Relaxed surfaces of GaPd5As (P4/mmm)

Miller indices refer to the conventional cell with roughly a = 4.0 Å, c = 6.7 Å. A slab's termination, or an adsorbate's site, needn't be the most stable one. Unless it was free, the lattice is the bulk crystal's, which may come from another functional.

A (100) slab (8 As, 8 Ga and 40 Pd atoms), relaxed in r2SCAN:
56
Lattice="3.9571 0 0 0 13.7756 0 0 0 30.1085" pbc="T T F"
Pd 0 5.344 7.264
Pd 0 8.432 7.264
Ga 1.979 6.888 7.415
As 0 3.393 8.933
As 0 10.383 8.933
Pd 0 0 9.199
Pd 1.979 1.965 9.158
Pd 1.979 4.909 9.173
Pd 1.979 8.866 9.173
Pd 1.979 11.811 9.158
Pd 0 6.888 9.469
Ga 1.979 0 11.028
Pd 0 1.913 11.095
Pd 0 4.786 11.1
Pd 0 8.989 11.1
Pd 0 11.863 11.095
Ga 1.979 6.888 11.17
Pd 0 6.888 12.961
Pd 0 0 13.07
Pd 1.979 1.896 13.082
As 0 3.397 13.096
Pd 1.979 4.949 13.073
Pd 1.979 8.827 13.073
As 0 10.379 13.096
Pd 1.979 11.88 13.082
Pd 0 5.015 15.029
Ga 1.979 6.888 15.028
Pd 0 8.761 15.029
Ga 1.979 0 15.081
Pd 0 1.873 15.079
Pd 0 11.902 15.079
Pd 1.979 1.939 17.035
As 0 3.491 17.012
Pd 1.979 4.992 17.027
Pd 0 6.888 17.038
Pd 1.979 8.784 17.027
As 0 10.284 17.012
Pd 1.979 11.837 17.035
Pd 0 0 17.148
Ga 1.979 0 18.938
Pd 0 2.101 19.008
Pd 0 4.975 19.013
Pd 0 8.8 19.013
Pd 0 11.674 19.008
Ga 1.979 6.888 19.081
Pd 0 0 20.639
Pd 1.979 1.978 20.936
Pd 0 6.888 20.91
Pd 1.979 11.797 20.936
Pd 1.979 4.923 20.95
Pd 1.979 8.853 20.95
As 0 3.495 21.175
As 0 10.281 21.175
Ga 1.979 0 22.694
Pd 0 1.544 22.845
Pd 0 12.232 22.845

A (100) slab (4 As, 4 Ga and 20 Pd atoms), relaxed in r2SCAN with the first 14 atoms held:
28
Lattice="3.9571 0 0 0 6.8878 0 0 0 28.1299" pbc="T T F"
Pd 0 0 11.097
Pd 1.979 1.919 11.097
As 0 3.444 11.097
Pd 1.979 4.969 11.097
Ga 1.979 0 13.076
Pd 0 1.919 13.076
Pd 0 4.969 13.076
Pd 0 0 15.054
Pd 1.979 1.919 15.054
As 0 3.444 15.054
Pd 1.979 4.969 15.054
Ga 1.979 0 17.033
Pd 0 1.919 17.033
Pd 0 4.969 17.033
As 0 3.444 7.072
Pd 1.979 1.991 7.205
Pd 1.979 4.897 7.205
Pd 0 0 7.293
Ga 1.979 0 9.057
Pd 0 1.96 9.133
Pd 0 4.927 9.133
Pd 0 0 18.859
Pd 1.979 1.957 19.017
Pd 1.979 4.931 19.017
As 0 3.444 19.246
Ga 1.979 0 20.814
Pd 0 1.591 21.003
Pd 0 5.296 21.003

A (112) slab (5 As, 5 Ga and 25 Pd atoms), relaxed in r2SCAN:
35
Lattice="5.5962 0 0 0 8.8746 0 0 0 23.2149" pbc="T T F"
As 2.798 0.979 7.162
Pd 1.409 3.119 7.277
Pd 4.187 3.119 7.277
Pd 0 5.404 7.289
Ga 2.798 5.383 7.409
Pd 1.451 7.742 7.423
Pd 4.145 7.742 7.423
Pd 1.401 1.185 9.242
Pd 4.195 1.185 9.242
As 0 8.028 9.351
Ga 0 3.529 9.492
Pd 2.798 3.518 9.594
Pd 1.389 5.912 9.579
Pd 4.207 5.912 9.579
Pd 1.391 8.306 11.406
Pd 4.205 8.306 11.406
Pd 0 1.817 11.607
Ga 2.798 1.817 11.607
As 2.798 6.254 11.607
Pd 1.391 4.203 11.809
Pd 4.205 4.203 11.809
Pd 2.798 0.115 13.621
Pd 1.389 6.596 13.636
Pd 4.207 6.596 13.636
Ga 0 0.105 13.723
As 0 4.48 13.864
Pd 1.401 2.449 13.973
Pd 4.195 2.449 13.973
Pd 1.451 4.766 15.792
Pd 4.145 4.766 15.792
Ga 2.798 7.125 15.806
Pd 1.409 0.515 15.938
Pd 4.187 0.515 15.938
Pd 0 7.104 15.926
As 2.798 2.655 16.053

A (001) slab (4 As, 4 Ga and 20 Pd atoms), relaxed in r2SCAN:
28
Lattice="5.5962 0 0 0 5.5962 0 0 0 28.0556" pbc="T T F"
As 0 0 7.407
Pd 1.435 1.435 8.721
Pd 4.162 1.435 8.721
Pd 1.435 4.162 8.721
Pd 4.162 4.162 8.721
Ga 2.798 0 10.518
Ga 0 2.798 10.518
Pd 0 0 10.582
Pd 2.798 2.798 10.641
Pd 1.388 1.388 12.509
Pd 4.208 1.388 12.509
Pd 1.388 4.208 12.509
Pd 4.208 4.208 12.509
As 2.798 2.798 14.004
As 0 0 14.051
Pd 1.41 1.41 15.547
Pd 4.186 1.41 15.547
Pd 1.41 4.186 15.547
Pd 4.186 4.186 15.547
Pd 0 0 17.415
Ga 2.798 0 17.537
Ga 0 2.798 17.537
Pd 2.798 2.798 17.473
Pd 1.364 1.364 19.335
Pd 4.233 1.364 19.335
Pd 1.364 4.233 19.335
Pd 4.233 4.233 19.335
As 2.798 2.798 20.648

A (101) slab (8 As, 8 Ga and 40 Pd atoms), relaxed in r2SCAN:
56
Lattice="7.9142 0 0 0 7.9436 0 0 0 28.0047" pbc="T T F"
Pd 0 0.061 7.328
Pd 0 5.442 7.987
Pd 3.957 5.742 8.191
Pd 1.987 1.712 8.274
Pd 5.927 1.712 8.274
As 3.957 3.132 8.593
As 0 3.073 8.723
Ga 1.878 7.011 8.929
Ga 6.037 7.011 8.929
Pd 1.992 4.339 9.558
Pd 5.922 4.339 9.558
Pd 3.957 0.434 9.674
Pd 0 0.716 9.884
Pd 0 5.966 10.648
Pd 3.957 5.808 10.865
Pd 3.957 3.128 11.124
Pd 0 3.33 11.276
Pd 1.987 7.606 11.57
Pd 5.927 7.606 11.57
As 3.957 0.991 12.222
As 0 1.012 12.263
Ga 1.944 4.935 12.312
Ga 5.97 4.935 12.312
Pd 1.984 2.357 12.993
Pd 5.93 2.357 12.993
Pd 0 6.622 13.293
Pd 3.957 6.729 13.352
Pd 3.957 4.043 13.903
Pd 0 3.959 14.101
Pd 0 1.273 14.652
Pd 3.957 1.381 14.711
Pd 1.973 5.646 15.012
Pd 5.941 5.646 15.012
Ga 2.013 3.067 15.693
Ga 5.901 3.067 15.693
As 3.957 6.99 15.742
As 0 7.011 15.783
Pd 1.97 0.396 16.435
Pd 5.944 0.396 16.435
Pd 3.957 4.672 16.729
Pd 0 4.874 16.881
Pd 0 2.194 17.139
Pd 3.957 2.036 17.357
Pd 3.957 7.286 18.121
Pd 0 7.569 18.33
Pd 1.965 3.663 18.446
Pd 5.949 3.663 18.446
Ga 2.08 0.991 19.076
Ga 5.835 0.991 19.076
As 3.957 4.929 19.281
As 0 4.87 19.412
Pd 1.97 6.29 19.73
Pd 5.944 6.29 19.73
Pd 0 2.261 19.813
Pd 3.957 2.56 20.018
Pd 3.957 7.941 20.676

A (113) slab (12 As, 12 Ga and 60 Pd atoms), relaxed in r2SCAN:
84
Lattice="5.5962 0 0 0 21.7169 0 0 0 24.9294" pbc="T T F"
As 0 2.735 7.169
Pd 1.406 4.614 7.84
Pd 4.19 4.614 7.84
Pd 2.798 6.871 7.833
Pd 1.431 15.305 7.777
Pd 4.165 15.305 7.777
Ga 0 6.778 8.095
Pd 0 17.506 8.081
Ga 2.798 17.453 8.23
Pd 1.45 19.706 8.63
Pd 4.146 19.706 8.63
As 2.798 0.05 8.734
Pd 1.341 8.957 8.681
Pd 4.255 8.957 8.681
As 0 11.004 8.85
Pd 1.419 2.056 9.054
Pd 4.177 2.056 9.054
Pd 1.422 12.947 9.177
Pd 4.174 12.947 9.177
Ga 0 15.177 9.919
Ga 2.798 4.227 9.993
Pd 0 4.132 10.093
Pd 2.798 15.103 10.063
Pd 1.424 6.56 10.284
Pd 4.172 6.56 10.284
Pd 1.385 17.489 10.452
Pd 4.211 17.489 10.452
As 2.798 8.754 10.591
As 0 19.619 10.569
Pd 1.407 21.664 10.86
Pd 4.189 21.664 10.86
Pd 1.391 10.811 10.962
Pd 4.205 10.811 10.962
Pd 2.798 2.2 11.6
Ga 2.798 13.015 11.616
Pd 0 13.136 11.567
Ga 0 2.113 11.653
Pd 1.414 4.5 12.322
Pd 4.183 4.5 12.322
Pd 1.395 15.416 12.34
Pd 4.201 15.416 12.34
As 0 6.52 12.383
As 2.798 17.446 12.546
Pd 1.403 8.55 12.59
Pd 4.193 8.55 12.59
Pd 1.384 19.466 12.608
Pd 4.212 19.466 12.608
Pd 0 0.049 13.33
Ga 2.798 0.136 13.276
Ga 0 10.95 13.314
Pd 2.798 10.83 13.362
Pd 1.407 13.154 13.968
Pd 4.189 13.154 13.968
Pd 1.391 2.302 14.07
Pd 4.206 2.302 14.07
As 0 15.212 14.338
As 2.798 4.346 14.36
Pd 1.413 6.477 14.477
Pd 4.184 6.477 14.477
Pd 1.374 17.406 14.646
Pd 4.222 17.406 14.646
Pd 2.798 19.834 14.836
Pd 0 8.863 14.867
Ga 0 19.739 14.937
Ga 2.798 8.789 15.011
Pd 1.376 11.019 15.752
Pd 4.22 11.019 15.752
Pd 1.379 0.193 15.875
Pd 4.218 0.193 15.875
As 2.798 12.961 16.08
As 0 2.199 16.196
Pd 1.457 15.009 16.248
Pd 4.139 15.009 16.248
Pd 1.348 4.26 16.299
Pd 4.248 4.26 16.299
Ga 0 6.512 16.699
Pd 2.798 6.46 16.848
Ga 2.798 17.188 16.834
Pd 0 17.095 17.096
Pd 1.392 19.352 17.089
Pd 4.205 19.352 17.089
Pd 1.367 8.661 17.153
Pd 4.229 8.661 17.153
As 2.798 21.23 17.76

A (111) slab (8 As, 8 Ga and 40 Pd atoms), relaxed in r2SCAN:
56
Lattice="7.9436 0 0 -3.9425 10.4751 0 0 0 24.6494" pbc="T T F"
As 2.913 1.1 7.211
Pd 0.676 1.73 7.932
Pd -2.279 9.623 7.932
Pd -0.421 4.384 7.984
Pd -1.313 6.867 7.978
Pd 5.938 2.233 8.51
Pd 4.041 7.473 8.489
Ga 4.994 4.866 8.65
Ga 3.094 10.125 8.588
Pd 4.353 0.111 8.889
Pd 3.329 2.78 8.913
Pd 1.48 7.993 9.028
Pd 2.402 5.427 9.057
As 1.045 3.457 9.645
As -0.84 8.559 9.614
Pd -0.27 1.41 10.48
Pd -2.279 6.63 10.54
Pd -3.229 9.215 10.48
Pd -1.277 3.984 10.552
Ga 4.982 1.873 10.966
Pd 2.034 9.767 11.042
Pd 4 4.473 11.103
Ga 3.029 7.121 11.053
Pd 2.334 2.365 11.524
Pd -0.612 10.225 11.516
Pd 1.334 4.975 11.61
Pd 0.371 7.608 11.591
As 1.027 0.367 12.291
As -0.968 5.634 12.359
Pd 6.668 1.026 13.04
Pd 5.669 3.636 13.126
Pd 4.671 6.252 13.134
Pd 3.689 8.868 13.058
Pd 4.002 1.529 13.546
Pd 2.026 6.71 13.608
Ga 1.031 9.355 13.596
Ga 3.021 4.128 13.684
Pd 1.336 2.018 14.097
Pd -1.605 9.846 14.109
Pd 0.329 4.592 14.169
Pd -0.655 7.262 14.169
As 6.957 2.545 15.005
As 4.9 7.917 15.036
Pd 5.6 0.574 15.593
Pd 2.579 8.483 15.621
Pd 4.673 3.221 15.737
Pd 3.649 5.89 15.761
Ga 3.008 1.135 16
Pd 2.064 3.769 16.14
Ga 0.966 6.352 16.061
Pd 0.019 9.003 16.16
Pd 0.479 1.617 16.666
Pd -0.617 4.271 16.717
Pd -1.605 6.853 16.718
Pd -2.571 9.609 16.671
As 5.089 4.902 17.438

A (201) slab (6 As, 6 Ga and 30 Pd atoms), relaxed in r2SCAN with the first 16 atoms held:
42
Lattice="3.9571 0 0 0 14.3327 0 0 0 25.6899" pbc="T T F"
Pd 1.979 0.752 10.943
Pd 0 7.918 10.943
As 0 2.218 11.364
Pd 1.979 3.683 11.785
Pd 0 10.85 11.785
Pd 0 5.528 12.315
Ga 1.979 12.694 12.315
Pd 0 0.205 12.845
Pd 1.979 7.372 12.845
As 0 8.838 13.266
Pd 0 3.137 13.687
Pd 1.979 10.303 13.687
Ga 1.979 4.981 14.217
Pd 0 12.148 14.217
Pd 0 6.826 14.747
Pd 1.979 13.992 14.747
Pd 1.979 1.837 7.281
As 0 3.254 7.498
Pd 1.979 4.625 8.003
Pd 0 12.35 8.059
Pd 0 6.538 8.649
Ga 1.979 13.869 8.601
Pd 0 1.162 9.009
Pd 1.979 8.53 9.119
As 0 9.99 9.336
Pd 1.979 11.408 9.813
Pd 0 4.138 9.865
Ga 1.979 6.067 10.33
Pd 0 13.217 10.55
As 0 1.096 15.315
Pd 1.979 2.552 15.577
Pd 0 9.676 15.551
Pd 0 4.47 15.957
Ga 1.979 11.565 16.1
Pd 0 13.362 16.632
Pd 1.979 6.311 16.669
As 0 7.695 17.248
Pd 1.979 9.146 17.405
Pd 0 2.342 17.581
Pd 0 11.013 17.823
Ga 1.979 3.932 17.851
Pd 0 5.402 18.439
